Relaxed surfaces of SrMgF4 (P21)

Miller indices refer to the conventional cell with roughly a = 7.5 Å, b = 16.9 Å, c = 7.8 Å, beta = 105.0°. A slab's termination, or an adsorbate's site, needn't be the most stable one. Unless it was free, the lattice is the bulk crystal's, which may come from another functional.

A (100) slab (48 F, 12 Mg and 12 Sr atoms), relaxed in RPBE with the first 36 atoms held:
72
Lattice="8.0139 0 0 0 17.1923 0 0 0 21.6302" pbc="T T F"
F 7.015 4.875 9.381
F 7.015 10.606 9.381
F 7.015 16.336 9.381
F 3.018 0.039 9.508
F 3.018 5.77 9.508
F 3.018 11.501 9.508
Mg 0.995 5.343 9.554
Mg 5.015 5.305 9.562
Mg 5.015 11.035 9.562
Mg 0.995 11.074 9.554
Mg 0.995 16.805 9.554
Mg 5.015 16.766 9.562
F 1.361 3.492 10.345
F 1.361 9.223 10.345
F 1.361 14.954 10.345
F 4.646 3.486 10.419
F 4.646 9.216 10.419
F 4.646 14.947 10.419
F 5.381 0.62 11.211
F 5.381 6.351 11.211
F 5.381 12.082 11.211
F 0.653 0.627 11.285
F 0.653 6.358 11.285
F 0.653 12.089 11.285
Mg 5.013 2.439 12.068
Mg 1.019 2.478 12.076
F 7.009 2.905 12.122
Mg 1.019 8.208 12.076
Mg 5.013 8.17 12.068
F 7.009 8.636 12.122
Mg 1.019 13.939 12.076
Mg 5.013 13.901 12.068
F 7.009 14.366 12.122
F 3.013 2.009 12.249
F 3.013 7.74 12.249
F 3.013 13.471 12.249
F 4.855 4.048 7.839
F 1.162 4.061 7.801
F 1.162 9.792 7.801
F 4.855 9.779 7.839
F 1.162 15.522 7.801
F 4.855 15.51 7.839
Sr 7.022 2.826 8.146
Sr 7.022 8.557 8.146
Sr 7.022 14.288 8.146
F 0.811 1.234 8.388
F 5.215 1.223 8.371
F 0.811 6.965 8.388
F 5.215 6.953 8.371
F 0.811 12.696 8.388
F 5.215 12.684 8.371
Sr 3.015 2.544 8.631
Sr 3.015 8.274 8.631
Sr 3.015 14.005 8.631
Sr 7.013 5.409 12.999
Sr 7.013 11.14 12.999
Sr 7.013 16.87 12.999
F 1.203 4.1 13.242
F 1.203 9.831 13.242
F 1.203 15.561 13.242
F 4.812 4.088 13.259
F 4.812 9.819 13.259
F 4.812 15.55 13.259
Sr 3.005 5.692 13.484
Sr 3.005 11.422 13.484
Sr 3.005 17.153 13.484
F 0.852 1.195 13.83
F 5.173 1.183 13.791
F 0.852 6.926 13.83
F 5.173 6.914 13.791
F 5.173 12.644 13.791
F 0.852 12.657 13.83

A (100) slab with H added as an adsorbate (48 F, 1 H, 12 Mg and 12 Sr atoms), relaxed in RPBE with the first 36 atoms held:
73
Lattice="8.0139 0 0 0 17.1923 0 0 0 21.6302" pbc="T T F"
F 4.855 4.048 6.589
F 1.162 4.061 6.551
F 1.162 9.792 6.551
F 4.855 9.779 6.589
F 1.162 15.522 6.551
F 4.855 15.51 6.589
Sr 7.022 2.826 6.896
Sr 7.022 8.557 6.896
Sr 7.022 14.288 6.896
F 0.811 1.234 7.138
F 5.215 1.223 7.121
F 0.811 6.965 7.138
F 5.215 6.953 7.121
F 0.811 12.696 7.138
F 5.215 12.684 7.121
Sr 3.015 2.544 7.381
Sr 3.015 8.274 7.381
Sr 3.015 14.005 7.381
F 7.015 4.875 8.131
F 7.015 10.606 8.131
F 7.015 16.336 8.131
F 3.018 0.039 8.258
Mg 0.995 5.343 8.304
Mg 5.015 5.305 8.312
F 3.018 5.77 8.258
Mg 5.015 11.035 8.312
Mg 0.995 11.074 8.304
F 3.018 11.501 8.258
Mg 0.995 16.805 8.304
Mg 5.015 16.766 8.312
F 1.361 3.492 9.095
F 1.361 9.223 9.095
F 1.361 14.954 9.095
F 4.646 3.486 9.169
F 4.646 9.216 9.169
F 4.646 14.947 9.169
H 3.925 3.085 9.931
F 0.787 0.672 10
F 5.375 6.296 10.02
F 0.634 6.398 9.973
F 0.643 12.092 9.97
F 5.421 12.084 9.969
F 5.306 0.587 10.177
F 3.366 2.475 10.797
F 7.071 14.357 10.83
Mg 1.048 2.571 10.932
Mg 1.072 8.222 10.872
Mg 5.006 8.208 10.905
F 7.04 8.584 10.893
Mg 1.045 13.866 10.869
Mg 5.064 13.859 10.893
F 7.099 2.891 11.031
F 3.038 7.705 10.994
F 3.045 13.472 10.971
Mg 5.328 2.423 11.59
Sr 7.046 11.105 11.727
Sr 7.098 5.624 11.8
Sr 7.122 16.704 11.782
Sr 3.132 17.017 11.843
F 1.318 4.219 11.994
F 1.256 9.866 11.991
F 4.827 9.855 12.033
F 1.261 15.536 11.991
F 4.94 15.487 12.049
F 4.99 4.153 12.374
Sr 3.044 11.457 12.371
F 1.236 1.27 12.452
Sr 3.072 5.83 12.574
F 0.91 7.03 12.607
F 5.218 7.028 12.6
F 5.236 12.648 12.557
F 0.859 12.669 12.55
F 5.251 1.001 12.847

A (100) slab (48 F, 12 Mg and 12 Sr atoms), relaxed in RPBE with the first 36 atoms held:
72
Lattice="8.0139 0 0 0 17.1923 0 0 0 21.6302" pbc="T T F"
F 4.855 4.048 6.589
F 1.162 4.061 6.551
F 1.162 9.792 6.551
F 4.855 9.779 6.589
F 1.162 15.522 6.551
F 4.855 15.51 6.589
Sr 7.022 2.826 6.896
Sr 7.022 8.557 6.896
Sr 7.022 14.288 6.896
F 0.811 1.234 7.138
F 5.215 1.223 7.121
F 0.811 6.965 7.138
F 5.215 6.953 7.121
F 0.811 12.696 7.138
F 5.215 12.684 7.121
Sr 3.015 2.544 7.381
Sr 3.015 8.274 7.381
Sr 3.015 14.005 7.381
F 7.015 4.875 8.131
F 7.015 10.606 8.131
F 7.015 16.336 8.131
F 3.018 0.039 8.258
Mg 0.995 5.343 8.304
Mg 5.015 5.305 8.312
F 3.018 5.77 8.258
Mg 5.015 11.035 8.312
Mg 0.995 11.074 8.304
F 3.018 11.501 8.258
Mg 0.995 16.805 8.304
Mg 5.015 16.766 8.312
F 1.361 3.492 9.095
F 1.361 9.223 9.095
F 1.361 14.954 9.095
F 4.646 3.486 9.169
F 4.646 9.216 9.169
F 4.646 14.947 9.169
F 0.677 0.638 9.986
F 5.339 0.621 9.994
F 0.675 6.368 9.986
F 5.337 6.351 9.997
F 0.676 12.097 9.987
F 5.337 12.081 9.997
Mg 1.006 2.49 10.893
Mg 5.022 2.486 10.921
F 7.021 2.891 10.855
F 3.008 7.824 10.948
Mg 1.003 8.221 10.893
Mg 5.02 8.217 10.92
F 7.019 8.619 10.857
F 3.008 13.553 10.948
Mg 5.019 13.949 10.921
Mg 1.005 13.954 10.892
F 7.019 14.351 10.857
F 3.01 2.093 10.953
Sr 7.019 5.447 11.723
Sr 7.018 11.18 11.721
Sr 7.021 16.909 11.719
F 1.18 4.131 12.021
F 1.177 9.863 12.021
F 1.181 15.595 12.019
F 4.856 4.123 12.066
Sr 3.017 5.702 12.082
F 4.853 9.856 12.061
Sr 3.015 11.433 12.084
F 4.851 15.587 12.063
Sr 3.017 17.168 12.103
F 0.869 1.221 12.548
F 0.869 6.95 12.545
F 0.869 12.685 12.545
F 5.16 1.219 12.557
F 5.155 6.95 12.557
F 5.154 12.683 12.557

A (100) slab (96 F, 24 Mg and 24 Sr atoms), relaxed in r2SCAN:
144
Lattice="7.8008 0 0 0 16.8882 0 0 0 28.5486" pbc="T T F"
F 5.109 9.627 7.827
F 1.156 4.024 7.854
F 4.661 4.013 7.896
F 0.729 9.627 7.857
F 1.025 15.285 7.862
F 4.822 15.29 7.865
F 0.839 1.285 8.397
F 4.982 1.306 8.417
Sr 6.815 2.879 8.415
F 1.134 6.904 8.396
F 4.7 6.897 8.434
Sr 2.921 8.495 8.37
F 0.852 12.528 8.395
F 4.998 12.525 8.362
Sr 2.926 13.876 8.566
Sr 6.824 14.008 8.698
Sr 2.897 2.586 8.864
Sr 6.818 8.156 8.868
F 2.919 10.912 9.013
F 6.806 5.317 9.084
Mg 4.881 10.864 9.339
Mg 4.821 5.248 9.417
Mg 0.997 5.25 9.384
Mg 0.96 10.87 9.36
Mg 0.964 16.536 9.398
Mg 4.878 16.545 9.392
F 6.824 16.254 9.538
F 2.918 16.755 9.502
F 6.818 10.696 9.85
F 2.905 4.987 9.85
F 4.619 9.037 10.219
F 0.668 3.404 10.269
F 5.17 3.461 10.346
F 1.249 9.093 10.273
F 1.257 14.695 10.298
F 4.587 14.731 10.312
F 0.628 6.285 11.021
F 4.579 11.87 11.023
F 5.139 6.21 11.134
F 1.223 11.815 11.102
F 0.849 0.566 11.179
F 5.016 0.551 11.163
F 6.819 13.452 11.405
F 2.931 2.266 11.518
F 6.827 8.346 11.675
Mg 0.976 2.425 11.938
Mg 4.873 2.4 11.932
F 2.922 7.692 11.937
Mg 0.998 8.038 11.868
Mg 4.848 8.043 11.887
Mg 0.953 13.646 11.902
Mg 4.884 13.65 11.873
F 6.821 2.394 12.276
F 2.922 13.683 12.269
Sr 6.817 10.914 12.595
Sr 2.89 16.592 12.717
F 1.109 4.103 12.843
F 4.765 9.692 12.847
Sr 6.848 5.366 12.894
Sr 2.935 11.219 13.032
F 0.818 15.254 12.957
Sr 6.834 0.003 13.077
Sr 2.942 5.567 13.144
F 1.06 9.591 13.088
F 5.001 15.211 13.074
F 4.781 3.962 13.154
F 4.664 1.274 13.549
F 0.854 6.942 13.498
F 0.746 12.532 13.531
F 5.102 12.514 13.458
F 1.167 1.347 13.62
F 5.013 7.003 13.597
F 6.634 9.791 14.929
F 7.055 4.088 15.018
F 3.136 9.718 15
F 2.788 15.447 14.952
F 2.698 4.07 15.091
F 6.947 15.386 15.051
F 3.02 12.406 15.394
Sr 4.859 14.011 15.404
F 6.741 1.147 15.461
Sr 4.866 2.775 15.517
F 2.8 6.767 15.474
Sr 0.967 8.448 15.472
F 6.982 6.81 15.591
F 3.035 1.248 15.701
F 6.692 12.547 15.705
Sr 0.953 13.81 15.654
Sr 4.911 8.148 15.832
Sr 0.983 2.47 15.953
F 4.879 5.239 16.279
F 0.98 10.838 16.272
Mg 6.848 5.202 16.647
Mg 2.928 10.844 16.616
Mg 6.825 10.869 16.611
F 4.879 16.136 16.612
Mg 2.917 5.206 16.676
Mg 2.952 16.487 16.662
Mg 6.803 16.482 16.68
F 0.974 16.79 16.874
F 4.87 10.71 17.03
F 0.982 5.008 17.144
F 6.577 3.371 17.447
F 2.785 8.995 17.386
F 6.952 9.01 17.37
F 2.662 14.655 17.415
F 3.222 3.426 17.525
F 7.173 14.729 17.528
F 3.214 6.287 18.237
F 2.631 11.905 18.203
F 3.182 0.593 18.33
F 6.551 0.649 18.276
F 6.544 6.251 18.25
F 7.133 11.848 18.28
F 0.983 2.252 18.699
F 4.896 13.431 18.698
F 0.977 7.809 19.011
F 4.883 8.311 19.047
Mg 2.979 13.693 19.132
Mg 2.92 2.42 19.21
Mg 6.841 2.426 19.188
Mg 2.923 8.101 19.156
Mg 6.837 8.092 19.151
Mg 6.804 13.695 19.164
F 4.882 2.468 19.535
F 0.995 13.761 19.465
Sr 4.904 11.03 19.685
Sr 0.983 16.6 19.68
Sr 0.977 5.564 19.85
Sr 4.875 5.432 19.982
F 2.819 9.75 20.132
Sr 0.986 11.323 20.133
F 3.101 15.341 20.115
Sr 4.88 0.051 20.178
F 2.803 4.081 20.187
F 6.949 4.083 20.154
F 6.961 9.729 20.151
F 6.666 15.348 20.153
F 2.692 1.183 20.722
F 7.072 1.183 20.691
F 2.979 6.846 20.684
F 6.776 6.84 20.686
F 3.14 12.457 20.653
F 6.645 12.468 20.695

A (110) slab (96 F, 24 Mg and 24 Sr atoms), relaxed in r2SCAN with the first 66 atoms held:
144
Lattice="7.8008 0 0 1.9341 18.366 0 0 0 29.4934" pbc="T T F"
F 6.894 16.653 12.053
F 2.511 9.892 12.208
F 4.848 14.873 12.205
F 7.093 9.781 12.3
F 6.609 12.702 12.41
F 2.761 16.662 12.442
F 3.088 12.76 12.459
Mg 6.797 14.72 12.533
Mg 2.893 14.76 12.549
F 6.581 4.312 12.6
Sr 8.726 18.159 12.634
F 3.111 4.363 12.694
F 4.763 1.29 12.833
F 8.74 14.394 12.831
Sr 4.826 17.92 12.768
F 1.042 1.168 12.906
F 3.042 7.246 12.985
F 6.709 6.959 13.247
F 4.849 10.86 13.524
Mg 2.922 11.212 13.631
Sr 0.977 8.352 13.67
Mg 6.784 11.209 13.664
F 8.759 11.512 13.706
Sr 4.877 8.42 13.935
F 0.844 3.41 14.337
F 6.513 15.044 14.415
F 3.16 14.874 14.502
F 6.82 1.183 14.682
F 5.002 3.418 14.658
F 2.826 9.567 14.741
F 6.51 17.918 14.747
Mg 4.885 1.525 14.837
Mg 0.946 1.502 14.862
F 6.906 9.598 14.88
F 3.291 17.929 14.891
F 2.91 1.765 15.027
Sr 6.798 4.952 14.965
F 1.175 6.32 15.02
F 4.636 6.274 15.097
F 6.667 12.388 15.156
Sr 2.912 4.472 15.26
F 3.024 12.151 15.372
Sr 8.757 13.552 15.501
F 8.767 16.266 15.467
Mg 2.889 16.329 15.903
Mg 6.835 16.363 15.864
Sr 4.871 13.671 16.053
F 4.868 16.214 16.301
F 4.729 8.588 16.542
F 6.801 6.89 16.632
F 1.115 8.591 16.591
F 0.78 1.726 16.791
F 5.06 1.651 16.783
F 0.708 4.663 16.907
F 7.033 14.679 16.916
Mg 0.979 6.682 16.99
Mg 4.834 6.677 17.041
F 2.693 14.655 17.003
F 5.156 4.718 17.09
Sr 2.902 10.182 17.118
F 2.902 6.322 17.246
F 5.088 11.519 17.225
F 8.558 11.622 17.196
Sr 6.846 9.729 17.376
F 6.94 17.323 17.591
F 2.754 17.36 17.56
F 2.886 6.218 7.714
F 6.804 6.212 7.747
F 0.948 4.396 7.922
F 8.626 17.426 7.976
F 4.959 17.643 7.98
F 3.102 2.492 8.202
F 6.614 2.452 8.275
Mg 6.851 4.329 8.25
Mg 2.847 4.353 8.251
F 6.637 8.945 8.418
F 3.036 8.977 8.384
Sr 0.94 7.577 8.451
F 4.852 4.591 8.564
Sr 4.83 7.273 8.774
F 4.857 14.916 8.933
Sr 2.985 16.529 9.037
F 0.948 0.647 9.076
Mg 6.811 0.751 9.139
Mg 2.892 0.856 9.151
Sr 6.708 16.541 9.335
F 4.861 0.679 9.559
F 8.732 9.744 10.034
F 3.037 11.504 9.981
F 6.651 11.479 10.007
F 2.65 4.589 10.176
F 7.086 4.586 10.156
Mg 6.765 9.548 10.288
Mg 2.905 9.555 10.259
F 2.596 7.487 10.353
Sr 4.847 13.052 10.404
F 8.891 17.434 10.387
F 7.1 7.526 10.46
F 7.153 14.356 10.547
F 4.7 17.503 10.463
F 4.832 9.178 10.575
F 2.554 14.437 10.561
F 2.796 1.839 10.891
Sr 8.754 12.413 10.928
F 6.906 1.749 10.969
Sr 4.849 3.152 11.061
F 4.864 5.985 11.111
Sr 0.966 3.273 11.645
Mg 2.897 5.983 11.572
Mg 6.816 5.964 11.556
F 0.951 5.842 11.945
Sr 2.915 0.449 17.847
F 2.924 3.176 17.832
Mg 0.961 3.176 18.25
Sr 6.817 0.535 18.324
Mg 4.874 3.153 18.277
F 6.818 3.026 18.538
F 4.773 9.734 18.831
F 5.022 7.01 18.915
F 8.544 7.107 18.858
F 2.889 11.916 19.025
Mg 8.722 11.984 19.094
F 1.159 1.454 19.25
F 8.805 10.016 19.226
F 4.872 13.786 19.191
Sr 2.899 15.432 19.239
Sr 6.809 15.431 19.2
F 4.677 1.43 19.255
Mg 4.868 11.704 19.372
F 6.826 11.796 19.358
F 8.745 13.864 19.518
F 4.85 16.745 19.485
F 1.044 4.484 19.71
F 8.755 16.747 19.711
F 4.773 4.368 19.852
Sr 2.965 5.932 20.059
Sr 6.748 5.82 20.229
Mg 0.927 8.427 20.305
F 2.862 8.403 20.325
F 6.807 8.544 20.379
Mg 4.829 8.774 20.524
F 4.744 10.684 21.076
F 0.931 6.831 21.393
F 4.852 6.992 21.437
